Relaxed point defects in TiSi17N24 (Pm)

Each is one defect in a periodic cell, named by the atoms that it adds and removes. Nearby atoms may have rearranged, and its site needn't be the most stable one. Unless it was free, the lattice is the bulk crystal's, which may come from another functional.

One Si vacancy (N72Si50Ti3, charge -3, atomic moments summing to 0.7 μB), loosely relaxed in r2SCAN:
125
Lattice="0 -8.7553 0 -6.6109 0 -11.4376 6.6739 0 -11.474" pbc="T T T"
Si -1.151 -7.292 -20.403
N -0.161 -5.843 -20.423
Si -1.1 -4.38 -20.426
N -0.166 -2.917 -20.423
Si -1.154 -1.47 -20.404
N -0.317 -0.005 -20.22
Ti 0.805 -0.017 -18.61
N 0.008 -7.308 -17.703
Ti 1.203 -5.9 -17.715
Ti 1.192 -2.897 -17.71
N 0.015 -1.478 -17.678
N 0.078 -4.401 -17.605
Si -1.67 -7.296 -17.483
Si -1.618 -4.388 -17.469
Si -1.666 -1.479 -17.477
N -2.129 -0.008 -16.66
N -2.109 -5.839 -16.643
N -2.108 -2.938 -16.643
N 2.299 -0.005 -16.285
N 2.335 -5.843 -16.185
N 2.333 -2.923 -16.184
Si 2.769 -7.363 -15.482
Si 2.766 -1.403 -15.483
Si 2.8 -4.382 -15.419
Si -2.704 -5.841 -15.026
Si -2.708 -2.928 -15.026
Si -2.708 -0.007 -15.033
N -2.149 -7.303 -14.262
N -2.148 -1.465 -14.265
N -2.152 -4.385 -14.249
N 2.063 -7.302 -13.864
N 2.062 -1.462 -13.864
N 2.06 -4.382 -13.849
Si 5.181 -7.299 -13.666
Si 5.192 -4.38 -13.656
Si 5.182 -1.462 -13.667
Si 1.588 -5.848 -13.055
Si 1.588 -2.915 -13.056
Si 1.59 -0.004 -13.063
Si -1.112 -7.305 -12.859
N -0.154 -5.839 -12.902
N -0.154 -2.926 -12.904
Si -1.113 -1.46 -12.861
N -0.146 -0.004 -12.916
N 4.728 -5.838 -12.819
Si -1.125 -4.382 -12.841
N 4.728 -2.922 -12.819
N 4.723 -0.003 -12.823
N -4.331 -5.839 -12.507
N -4.316 -2.938 -12.529
N -4.333 -0.003 -12.484
Si -3.895 -7.303 -11.597
Si -3.92 -4.382 -11.635
Si -3.902 -1.473 -11.605
N -2.135 -7.305 -11.481
N 2.282 -5.837 -11.459
N -2.169 -4.379 -11.454
N 2.281 -2.92 -11.459
N -2.136 -1.455 -11.486
N 2.274 -0.001 -11.46
Si 4.004 -5.839 -11.24
Si 4.003 -2.92 -11.24
Si 3.997 -0.002 -11.243
N 4.487 -7.301 -10.426
N 4.489 -4.38 -10.421
N 4.483 -1.459 -10.426
Si 1.192 -8.754 -10.114
N 0.269 -7.287 -10.126
N -4.546 -7.188 -10.1
Si 1.2 -5.833 -10.115
N -4.723 -4.375 -10.107
N 0.264 -4.375 -10.133
Si 1.199 -2.918 -10.114
N -4.56 -1.564 -10.127
N 0.266 -1.464 -10.127
Si -1.465 -7.288 -9.897
Si -1.457 -4.372 -9.881
Si -1.471 -1.458 -9.9
Si -5.065 -5.874 -9.287
Si -5.07 -2.86 -9.305
N -1.775 -8.75 -9.024
N -1.831 -5.827 -9.023
N -1.836 -2.918 -9.023
N 2.13 -8.754 -8.654
N 2.137 -5.827 -8.658
N 2.138 -2.925 -8.658
Si 2.617 -7.289 -7.85
Si 2.665 -4.376 -7.856
Si 2.619 -1.463 -7.85
N -4.298 -5.779 -7.724
N 4.38 -4.381 -7.652
N -4.309 -2.9 -7.725
N -4.133 -8.653 -7.639
N 4.305 -7.249 -7.644
N 4.307 -1.513 -7.64
Si -2.606 -5.822 -7.462
Si -2.616 -2.899 -7.464
Si -2.478 -8.731 -7.448
N -2.035 -7.254 -6.633
N -2.122 -4.361 -6.623
N -2.062 -1.461 -6.633
N 1.927 -7.293 -6.252
N 1.958 -4.375 -6.261
N 1.926 -1.455 -6.254
Si 1.513 -8.752 -5.39
Si 1.523 -5.828 -5.398
Si 1.52 -2.919 -5.403
N -0.2 -8.749 -5.184
Si -1.135 -7.278 -5.164
N -0.189 -5.815 -5.178
Si -1.15 -4.368 -5.183
N -0.194 -2.919 -5.187
Si -1.143 -1.457 -5.168
N -2.159 -7.291 -3.777
N 2.192 -5.839 -3.805
N -2.151 -4.378 -3.771
N 2.189 -2.921 -3.812
N -2.161 -1.465 -3.777
N 2.186 -0.002 -3.797
Si 1.192 -5.841 -2.389
Si 1.194 -2.923 -2.395
Si 1.195 -0.003 -2.368
N 0.236 -7.299 -2.347
N 0.239 -4.382 -2.35
N 0.238 -1.464 -2.348

One interstitial N atom (N73Si51Ti3, charge +1), loosely relaxed in r2SCAN:
127
Lattice="0 -8.7553 0 -6.6109 0 -11.4376 6.6739 0 -11.474" pbc="T T T"
N -0.151 -8.75 -20.417
Si -1.141 -7.289 -20.435
N -0.154 -5.838 -20.432
Si -1.141 -4.386 -20.436
N -0.15 -2.925 -20.418
Si -1.135 -1.46 -20.42
N 1.879 -1.459 -18.955
Ti 1.135 -5.837 -17.711
Ti 1.107 -2.841 -17.656
Ti 1.107 -0.077 -17.656
N 0.027 -7.323 -17.618
N 0.027 -4.351 -17.617
Si -1.686 -7.297 -17.474
Si -1.686 -4.377 -17.474
Si -1.727 -1.459 -17.401
N -0.043 -1.459 -17.189
N -2.208 -8.727 -16.66
N -2.121 -5.837 -16.654
N -2.208 -2.947 -16.66
N 2.333 -8.752 -16.221
N 2.311 -5.837 -16.221
N 2.333 -2.921 -16.221
Si 2.787 -7.292 -15.428
Si 2.787 -4.381 -15.428
Si 2.794 -1.459 -15.423
Si -2.75 -8.746 -15.025
Si -2.729 -5.837 -15.037
Si -2.75 -2.927 -15.025
N -2.192 -1.459 -14.26
N -2.188 -7.293 -14.248
N -2.188 -4.38 -14.248
N 2.039 -7.296 -13.87
N 2.039 -4.377 -13.87
N 2.042 -1.459 -13.868
Si 5.165 -7.294 -13.663
Si 5.165 -4.378 -13.663
Si 5.166 -1.459 -13.655
Si 1.574 -5.837 -13.053
Si 1.575 -2.918 -13.051
Si 1.575 0 -13.051
Si -1.122 -7.296 -12.874
N -0.166 -5.837 -12.906
Si -1.122 -4.378 -12.874
N -0.166 -2.918 -12.909
Si -1.12 -1.459 -12.886
N -0.166 0 -12.909
N 4.706 -8.754 -12.831
N 4.703 -5.836 -12.836
N 4.706 -2.919 -12.831
N -4.367 -8.746 -12.511
N -4.374 -5.837 -12.5
N -4.367 -2.926 -12.511
Si -3.877 -7.292 -11.705
Si -3.877 -4.381 -11.706
Si -3.875 -1.458 -11.734
N -2.162 -7.295 -11.475
N 2.276 -5.836 -11.468
N -2.162 -4.378 -11.475
N 2.276 -2.918 -11.464
N -2.163 -1.459 -11.486
N 2.276 0 -11.464
Si 3.994 -5.837 -11.254
Si 3.994 -2.918 -11.248
Si 3.994 0.001 -11.248
N 4.503 -7.295 -10.439
N 4.503 -4.378 -10.439
N 4.504 -1.459 -10.425
N -4.723 -1.459 -10.211
N -4.677 -7.291 -10.142
N 0.274 -7.293 -10.113
Si 1.216 -5.837 -10.112
N -4.677 -4.382 -10.143
N 0.275 -4.38 -10.113
Si 1.215 -2.918 -10.107
N 0.276 -1.459 -10.119
Si 1.215 0.001 -10.107
Si -1.436 -7.286 -9.909
Si -1.436 -4.386 -9.91
Si -1.431 -1.459 -9.924
Si -5.138 -2.914 -9.381
Si -5.139 -0.004 -9.381
Si -5.104 -5.836 -9.284
N -1.836 -8.753 -9.065
N -1.875 -5.836 -9.055
N -1.836 -2.92 -9.065
N 2.17 -5.837 -8.672
N 2.179 -2.915 -8.669
N 2.179 -0.004 -8.669
Si 2.648 -7.295 -7.866
Si 2.649 -4.379 -7.866
Si 2.666 -1.459 -7.858
N -4.239 -2.742 -7.836
N -4.239 -0.176 -7.837
N 4.369 -7.294 -7.666
N -4.323 -5.837 -7.748
N 4.369 -4.38 -7.666
N 4.399 -1.46 -7.629
Si -2.615 -5.837 -7.485
Si -2.482 -2.913 -7.48
Si -2.482 -0.004 -7.48
N -2.145 -7.294 -6.647
N -2.145 -4.379 -6.647
N -2.102 -1.459 -6.636
N 1.94 -7.293 -6.277
N 1.94 -4.38 -6.277
N 1.95 -1.459 -6.271
Si 1.518 -8.752 -5.421
Si 1.51 -5.837 -5.425
Si 1.518 -2.921 -5.421
N -0.212 -8.75 -5.226
Si -1.155 -7.293 -5.187
N -0.217 -5.837 -5.226
Si -1.155 -4.38 -5.188
N -0.212 -2.923 -5.225
Si -1.136 -1.459 -5.168
N -2.17 -7.294 -3.789
N 2.168 -5.837 -3.819
N -2.17 -4.379 -3.789
N 2.152 -2.918 -3.809
N -2.163 -1.459 -3.782
N 2.151 0.001 -3.809
Si 1.144 -8.752 -2.418
N 0.213 -7.292 -2.353
Si 1.154 -5.836 -2.423
N 0.213 -4.38 -2.354
Si 1.145 -2.921 -2.418
N 0.213 -1.459 -2.345

One interstitial N atom (N73Si51Ti3, charge +3), loosely relaxed in r2SCAN:
127
Lattice="0 -8.7553 0 -6.6109 0 -11.4376 6.6739 0 -11.474" pbc="T T T"
Si -1.152 -4.381 -20.47
N -0.161 -2.931 -20.45
Si -1.149 -1.479 -20.452
Si -1.151 -7.288 -20.427
N -0.163 -5.83 -20.401
N -0.16 -0.011 -20.304
Ti 1.222 -5.559 -17.762
Ti 2.192 -2.023 -17.828
Ti 0.945 -8.576 -17.743
N 0.034 -7.014 -17.654
N 0.435 -2.895 -17.705
N -0.111 -4.03 -17.626
N -0.032 -1.68 -17.633
Si -1.694 -7.189 -17.486
Si -1.886 -4.293 -17.483
Si -1.842 -1.428 -17.479
N -1.996 -8.692 -16.646
N -2.121 -5.758 -16.636
N -2.222 -2.852 -16.629
N 2.299 -5.8 -16.251
N 2.201 -0.056 -16.283
N 2.439 -2.878 -16.178
Si 2.747 -7.296 -15.466
Si 2.825 -4.368 -15.403
Si 2.814 -1.435 -15.312
Si -2.708 -8.723 -15.02
Si -2.741 -5.805 -15.003
Si -2.773 -2.887 -14.978
N -2.179 -7.266 -14.251
N -2.195 -4.346 -14.241
N -2.185 -1.431 -14.245
N 2.005 -7.3 -13.911
N 2.029 -4.369 -13.88
N 2.016 -1.443 -13.83
Si 5.15 -7.313 -13.686
Si 5.178 -4.395 -13.658
Si 5.193 -1.462 -13.632
Si 1.56 -5.836 -13.066
Si 1.549 -8.734 -13.031
Si 1.556 -2.921 -13.036
N -0.182 -8.744 -12.892
Si -1.135 -7.285 -12.853
N 4.698 -5.856 -12.853
N -0.176 -5.829 -12.903
Si -1.129 -4.37 -12.865
N -0.176 -2.911 -12.898
Si -1.13 -1.45 -12.859
N 4.708 -2.93 -12.841
N 4.702 -0.005 -12.833
N -4.399 -5.878 -12.486
N -4.386 -2.943 -12.484
N -4.396 -0.022 -12.489
Si -3.906 -7.329 -11.679
Si -3.899 -4.415 -11.7
Si -3.903 -1.48 -11.691
N 2.271 -8.741 -11.462
N -2.187 -7.319 -11.464
N 2.271 -5.864 -11.485
N -2.181 -4.403 -11.482
N 2.271 -2.925 -11.465
N -2.185 -1.473 -11.474
Si 3.99 -5.854 -11.269
Si 3.988 -2.929 -11.264
Si 3.989 -0.002 -11.255
N 4.486 -4.392 -10.455
N 4.512 -7.306 -10.435
N 4.499 -1.463 -10.446
N 0.271 -4.411 -10.15
N -4.689 -7.352 -10.094
N 0.244 -7.32 -10.117
Si 1.198 -5.868 -10.134
N -4.698 -4.431 -10.149
Si 1.188 -2.936 -10.128
N -4.695 -1.493 -10.121
N 0.263 -1.465 -10.137
Si 1.197 -0.009 -10.118
Si -1.465 -7.329 -9.899
Si -1.431 -4.436 -9.939
Si -1.442 -1.477 -9.928
Si -5.118 -5.873 -9.292
Si -5.118 -2.977 -9.325
Si -5.121 -0.054 -9.27
N -1.885 -5.87 -9.057
N -1.773 -2.958 -9.094
N -1.91 -0.045 -9.038
N 2.139 -5.859 -8.678
N 2.122 -2.932 -8.67
N 2.147 -0.011 -8.669
Si 2.628 -7.309 -7.869
Si 2.6 -4.397 -7.893
Si 2.609 -1.474 -7.886
N -4.187 -3.041 -7.838
N 4.356 -7.282 -7.659
N -4.321 -5.897 -7.744
N 4.333 -4.369 -7.695
N 4.344 -1.466 -7.681
Si -2.449 -3.051 -7.569
N -4.386 -0.163 -7.648
Si -2.597 -5.901 -7.488
Si -2.615 -0.043 -7.478
N -2.107 -4.456 -6.653
N -2.181 -7.359 -6.638
N -2.272 -1.56 -6.597
N 1.976 -7.316 -6.257
N 1.984 -4.396 -6.255
N 1.991 -1.473 -6.255
Si 1.519 -5.863 -5.41
Si 1.519 -2.934 -5.409
Si 1.51 -0.017 -5.424
N -0.217 -2.949 -5.26
N -0.225 -0.049 -5.273
Si -1.164 -7.338 -5.208
N -0.207 -5.888 -5.238
Si -1.135 -4.429 -5.198
Si -1.157 -1.503 -5.16
N -2.212 -7.329 -3.824
N 2.168 -5.84 -3.809
N -2.142 -4.406 -3.794
N 2.141 -2.924 -3.797
N -2.154 -1.423 -3.757
N 2.191 -0.005 -3.831
N 0.201 -7.321 -2.401
Si 1.144 -5.863 -2.418
N 0.217 -4.399 -2.352
Si 1.141 -2.94 -2.398
N 0.225 -1.472 -2.36
Si 1.162 -0.014 -2.43

One interstitial N atom (N73Si51Ti3, charge -1), loosely relaxed in r2SCAN:
127
Lattice="0 -8.7553 0 -6.6109 0 -11.4376 6.6739 0 -11.474" pbc="T T T"
N -0.154 -5.84 -20.451
N -0.166 -2.92 -20.484
Si -1.142 -1.462 -20.46
N -0.166 -0.004 -20.484
Si -1.125 -7.303 -20.444
Si -1.125 -4.377 -20.444
N -0.131 -1.462 -17.9
Ti 1.187 -5.839 -17.67
N 0.046 -7.285 -17.558
N 0.045 -4.394 -17.559
Ti 1.177 -2.896 -17.593
Ti 1.177 -0.029 -17.593
Si -1.65 -7.3 -17.47
Si -1.65 -4.38 -17.47
Si -1.796 -1.462 -17.548
N -2.139 -5.84 -16.663
N -2.154 -2.917 -16.677
N -2.154 -0.007 -16.677
N 0.473 -1.462 -16.536
N 2.517 -8.725 -16.203
N 2.382 -5.839 -16.184
N 2.517 -2.954 -16.204
Si 2.868 -7.289 -15.403
Si 2.868 -4.389 -15.403
Si 2.848 -1.463 -15.429
Si -2.705 -5.84 -15.038
Si -2.704 -2.917 -15.04
Si -2.704 -0.007 -15.04
N -2.158 -7.301 -14.256
N -2.159 -4.378 -14.257
N -2.176 -1.462 -14.243
N 2.061 -7.295 -13.859
N 2.06 -4.384 -13.859
N 2.059 -1.462 -13.871
Si 5.215 -7.294 -13.633
Si 5.215 -4.385 -13.633
Si 5.207 -1.462 -13.641
Si 1.579 -2.919 -13.064
Si 1.58 -0.005 -13.064
Si 1.578 -5.84 -13.049
Si -1.12 -7.301 -12.854
N -0.164 -5.839 -12.897
Si -1.121 -4.379 -12.854
N -0.162 -2.921 -12.892
Si -1.121 -1.462 -12.856
N -0.161 -0.003 -12.892
N 4.736 -8.754 -12.811
N 4.742 -5.84 -12.795
N 4.736 -2.926 -12.811
N -4.352 -5.84 -12.469
N -4.354 -2.92 -12.47
N -4.354 -0.004 -12.47
Si -3.884 -7.302 -11.654
Si -3.885 -4.378 -11.654
Si -3.883 -1.462 -11.652
N -2.161 -7.299 -11.459
N 2.263 -5.839 -11.455
N -2.161 -4.379 -11.459
N 2.262 -2.921 -11.466
N -2.159 -1.462 -11.456
N 2.262 -0.002 -11.466
Si 3.982 -5.84 -11.235
Si 3.983 -2.923 -11.248
Si 3.983 -0.001 -11.248
N 4.468 -7.299 -10.421
N 4.468 -4.38 -10.421
N 4.473 -1.462 -10.449
Si 1.187 -8.752 -10.117
N -4.671 -7.302 -10.107
N 0.251 -7.294 -10.111
Si 1.196 -5.84 -10.1
N -4.671 -4.378 -10.107
N 0.252 -4.385 -10.111
Si 1.187 -2.926 -10.117
N -4.67 -1.462 -10.106
N 0.254 -1.462 -10.107
Si -1.464 -7.299 -9.872
Si -1.464 -4.38 -9.872
Si -1.465 -1.462 -9.867
Si -5.085 -5.84 -9.252
Si -5.089 -2.917 -9.233
Si -5.089 -0.007 -9.233
N -1.881 -5.84 -9.031
N -1.882 -2.923 -9.026
N -1.882 -0.001 -9.025
N 2.124 -8.745 -8.664
N 2.163 -5.84 -8.66
N 2.124 -2.935 -8.664
Si 2.659 -7.3 -7.859
Si 2.659 -4.379 -7.86
Si 2.593 -1.462 -7.891
N 4.383 -7.303 -7.663
N -4.316 -5.84 -7.723
N 4.383 -4.377 -7.663
N -4.328 -2.913 -7.703
N 4.294 -1.462 -7.736
N -4.328 -0.011 -7.703
Si -2.618 -5.84 -7.448
Si -2.636 -2.92 -7.44
Si -2.636 -0.004 -7.44
N -2.125 -7.295 -6.621
N -2.125 -4.384 -6.621
N -2.12 -1.462 -6.624
N 1.97 -7.3 -6.26
N 1.97 -4.38 -6.26
N 1.963 -1.463 -6.264
Si 1.537 -5.84 -5.41
Si 1.528 -2.924 -5.407
Si 1.529 0 -5.407
Si -1.132 -7.296 -5.188
N -0.181 -5.84 -5.226
Si -1.131 -4.385 -5.188
N -0.189 -2.924 -5.217
Si -1.136 -1.462 -5.186
N -0.189 -0.001 -5.217
N 2.191 -5.839 -3.799
N 2.189 -2.92 -3.802
N -2.099 -1.462 -3.753
N 2.189 -0.004 -3.801
N -2.093 -7.266 -3.748
N -2.093 -4.413 -3.748
Si 1.193 -5.84 -2.394
Si 1.19 -2.92 -2.395
Si 1.19 -0.004 -2.394
N 0.261 -7.299 -2.318
N 0.261 -4.381 -2.318
N 0.257 -1.462 -2.321

One interstitial N atom (N73Si51Ti3, charge -3), loosely relaxed in r2SCAN:
127
Lattice="0 -8.7553 0 -6.6109 0 -11.4376 6.6739 0 -11.474" pbc="T T T"
N -0.163 -8.7 -20.683
N -0.162 -3.014 -20.711
Si -1.131 -7.308 -20.516
N -0.155 -5.854 -20.529
Si -1.131 -4.4 -20.523
Si -0.992 -1.48 -20.237
N -0.025 -1.507 -18.673
Ti 1.182 -5.857 -17.72
N 0.022 -7.292 -17.606
N 0.041 -4.405 -17.638
Ti 1.036 -2.808 -17.639
Si -1.675 -7.308 -17.513
Si -1.659 -4.379 -17.52
Si -1.349 -1.464 -17.461
Ti 1.016 -0.136 -17.53
N -2.157 -8.75 -16.718
N -2.152 -5.839 -16.697
N -2.12 -2.94 -16.71
N 0.157 -1.406 -16.392
N 2.483 -8.743 -16.237
N 2.352 -5.844 -16.202
N 2.414 -2.931 -16.234
Si 2.835 -7.307 -15.436
Si 2.814 -4.372 -15.444
Si 2.799 -1.464 -15.443
Si -2.714 -5.844 -15.072
Si -2.691 -2.921 -15.103
Si -2.698 -0.013 -15.102
N -2.178 -7.304 -14.277
N -2.178 -4.385 -14.275
N -2.196 -1.466 -14.271
N 2.042 -7.306 -13.879
N 2.04 -4.383 -13.878
N 2.071 -1.465 -13.858
Si 5.18 -4.387 -13.65
Si 5.184 -1.474 -13.653
Si 5.188 -7.311 -13.644
Si 1.555 -5.845 -13.08
Si 1.574 -2.92 -13.062
Si 1.575 -0.013 -13.061
Si -1.136 -7.309 -12.884
N -0.183 -5.845 -12.931
Si -1.134 -4.381 -12.885
N -0.173 -2.925 -12.915
Si -1.137 -1.466 -12.89
N -0.172 -0.008 -12.911
N 4.713 -5.849 -12.822
N 4.723 -2.931 -12.81
N 4.725 -0.015 -12.81
N -4.365 -5.852 -12.499
N -4.373 -2.933 -12.489
N -4.373 -0.017 -12.487
Si -3.89 -7.313 -11.677
Si -3.886 -4.392 -11.682
Si -3.9 -1.474 -11.66
N -2.165 -7.307 -11.483
N 2.217 -5.848 -11.488
N -2.162 -4.387 -11.484
N 2.249 -2.923 -11.468
N -2.169 -1.469 -11.479
N 2.25 -0.014 -11.467
Si 3.934 -5.852 -11.266
Si 3.986 -2.902 -11.213
Si 3.987 -0.046 -11.213
N 4.409 -7.293 -10.45
N 4.402 -4.412 -10.449
N 4.464 -1.474 -10.378
N -4.627 -7.309 -10.124
N 0.238 -7.31 -10.112
Si 1.176 -5.848 -10.112
N -4.623 -4.405 -10.13
N 0.24 -4.385 -10.113
Si 1.188 -2.924 -10.108
N -4.644 -1.476 -10.104
N 0.236 -1.469 -10.105
Si 1.188 -0.013 -10.108
Si -1.481 -7.314 -9.885
Si -1.478 -4.383 -9.888
Si -1.487 -1.468 -9.878
Si -5.083 -5.856 -9.288
Si -5.102 -2.95 -9.262
Si -5.1 -0.007 -9.237
N -1.88 -5.847 -9.046
N -1.908 -2.932 -9.038
N -1.913 -0.009 -9.034
N 2.143 -5.846 -8.679
N 2.131 -2.93 -8.667
N 2.129 -0.008 -8.666
Si 2.662 -7.311 -7.889
Si 2.666 -4.382 -7.89
Si 2.664 -1.469 -7.855
N -4.319 -5.856 -7.761
N 4.382 -7.29 -7.713
N 4.386 -4.399 -7.716
N -4.367 -2.964 -7.711
N -4.379 -0.007 -7.689
N 4.32 -1.465 -7.629
Si -2.633 -5.851 -7.469
Si -2.685 -2.933 -7.452
Si -2.703 -0.012 -7.444
N -2.143 -7.303 -6.634
N -2.145 -4.394 -6.635
N -2.152 -1.474 -6.636
N 1.949 -7.304 -6.288
N 1.953 -4.388 -6.29
N 1.896 -1.47 -6.285
Si 1.521 -5.845 -5.439
Si 1.516 -2.926 -5.435
Si 1.518 -0.014 -5.433
Si -1.154 -7.306 -5.201
N -0.202 -5.847 -5.237
Si -1.156 -4.39 -5.2
N -0.21 -2.936 -5.224
Si -1.163 -1.472 -5.2
N -0.211 -0.007 -5.222
N -2.122 -7.277 -3.763
N 2.175 -5.846 -3.826
N -2.139 -4.399 -3.772
N 2.186 -2.934 -3.829
N -2.133 -1.479 -3.767
N 2.18 -0.003 -3.825
Si 1.174 -5.851 -2.422
N 0.236 -4.391 -2.35
Si 1.183 -2.931 -2.425
N 0.241 -1.473 -2.353
Si 1.182 -0.015 -2.42
N 0.24 -7.31 -2.34

One interstitial N atom (N73Si51Ti3, charge +2, atomic moments summing to 0.7 μB), loosely relaxed in r2SCAN:
127
Lattice="0 -8.7553 0 -6.6109 0 -11.4376 6.6739 0 -11.474" pbc="T T T"
Si -1.149 -4.383 -20.46
N -0.16 -2.932 -20.47
Si -1.15 -7.291 -20.432
N -0.166 -5.837 -20.419
Si -1.144 -1.478 -20.448
N -0.162 -0.008 -20.336
N 0.446 -2.871 -17.799
Ti 2.154 -2.042 -17.832
Ti 0.915 -8.588 -17.728
Ti 1.181 -5.553 -17.744
N 0.005 -7.011 -17.637
N -0.083 -4.051 -17.594
N -0.008 -1.609 -17.578
Si -1.708 -7.184 -17.484
Si -1.825 -4.288 -17.48
Si -1.788 -1.416 -17.471
N -2.025 -8.682 -16.648
N -2.144 -5.751 -16.642
N -2.219 -2.844 -16.641
N 2.231 -0.057 -16.276
N 2.302 -5.806 -16.244
N 2.438 -2.882 -16.176
Si 2.749 -7.302 -15.476
Si 2.815 -4.37 -15.413
Si 2.809 -1.438 -15.321
Si -2.714 -8.719 -15.027
Si -2.743 -5.801 -15.011
Si -2.765 -2.885 -14.996
N -2.183 -7.263 -14.251
N -2.185 -1.428 -14.251
N -2.194 -4.344 -14.244
N 2.008 -7.304 -13.909
N 2.031 -4.372 -13.877
N 2.02 -1.447 -13.826
Si 5.15 -7.315 -13.686
Si 5.176 -4.396 -13.66
Si 5.191 -1.465 -13.635
Si 1.562 -5.839 -13.07
Si 1.55 -8.738 -13.034
Si 1.558 -2.923 -13.038
N -0.184 -8.743 -12.896
Si -1.139 -7.285 -12.854
N -0.176 -5.831 -12.907
Si -1.13 -4.37 -12.867
N -0.177 -2.911 -12.901
Si -1.132 -1.45 -12.862
N 4.699 -5.857 -12.849
N 4.709 -2.932 -12.837
N 4.702 -0.008 -12.832
N -4.394 -5.88 -12.487
N -4.38 -2.945 -12.488
N -4.392 -0.023 -12.489
Si -3.905 -7.331 -11.673
Si -3.899 -4.416 -11.697
Si -3.903 -1.483 -11.689
N 2.27 -8.742 -11.462
N -2.185 -7.32 -11.461
N 2.269 -5.867 -11.486
N -2.179 -4.405 -11.481
N 2.27 -2.928 -11.464
N -2.183 -1.474 -11.475
Si 3.988 -5.855 -11.267
Si 3.987 -2.931 -11.259
Si 3.988 -0.005 -11.253
N 4.503 -7.308 -10.436
N 4.482 -4.394 -10.449
N 4.493 -1.465 -10.441
N -4.701 -4.435 -10.154
N 0.274 -4.411 -10.153
N -4.681 -7.354 -10.091
N 0.246 -7.321 -10.114
Si 1.201 -5.868 -10.133
Si 1.191 -2.936 -10.123
N -4.693 -1.494 -10.124
N 0.267 -1.463 -10.139
Si 1.201 -0.01 -10.116
Si -1.465 -7.328 -9.892
Si -1.428 -4.435 -9.935
Si -1.438 -1.478 -9.926
Si -5.114 -5.875 -9.282
Si -5.11 -2.98 -9.317
Si -5.116 -0.057 -9.261
N -1.887 -5.868 -9.056
N -1.755 -2.957 -9.09
N -1.911 -0.046 -9.038
N 2.14 -5.858 -8.678
N 2.128 -2.931 -8.668
N 2.151 -0.014 -8.669
Si 2.629 -7.31 -7.871
Si 2.609 -4.396 -7.886
N -4.164 -3.044 -7.855
Si 2.622 -1.475 -7.878
N 4.352 -7.284 -7.663
N -4.333 -5.893 -7.737
N 4.337 -4.369 -7.687
N 4.355 -1.463 -7.672
Si -2.452 -3.046 -7.568
N -4.392 -0.175 -7.644
Si -2.618 -5.896 -7.486
Si -2.632 -0.046 -7.475
N -2.1 -4.456 -6.654
N -2.186 -7.356 -6.639
N -2.263 -1.557 -6.601
N 1.969 -7.315 -6.261
N 1.961 -4.396 -6.263
N 1.972 -1.473 -6.262
Si 1.515 -5.861 -5.413
Si 1.513 -2.934 -5.414
Si 1.505 -0.017 -5.427
N -0.222 -2.948 -5.253
N -0.228 -0.046 -5.271
Si -1.169 -7.337 -5.209
N -0.21 -5.89 -5.232
Si -1.14 -4.429 -5.195
Si -1.163 -1.501 -5.164
N -2.206 -7.328 -3.819
N 2.164 -5.841 -3.809
N -2.146 -4.41 -3.79
N 2.144 -2.925 -3.803
N -2.153 -1.423 -3.755
N 2.184 -0.004 -3.831
N 0.202 -7.323 -2.394
Si 1.145 -5.865 -2.416
Si 1.147 -2.942 -2.402
N 0.227 -1.476 -2.356
Si 1.162 -0.017 -2.427
N 0.218 -4.4 -2.349
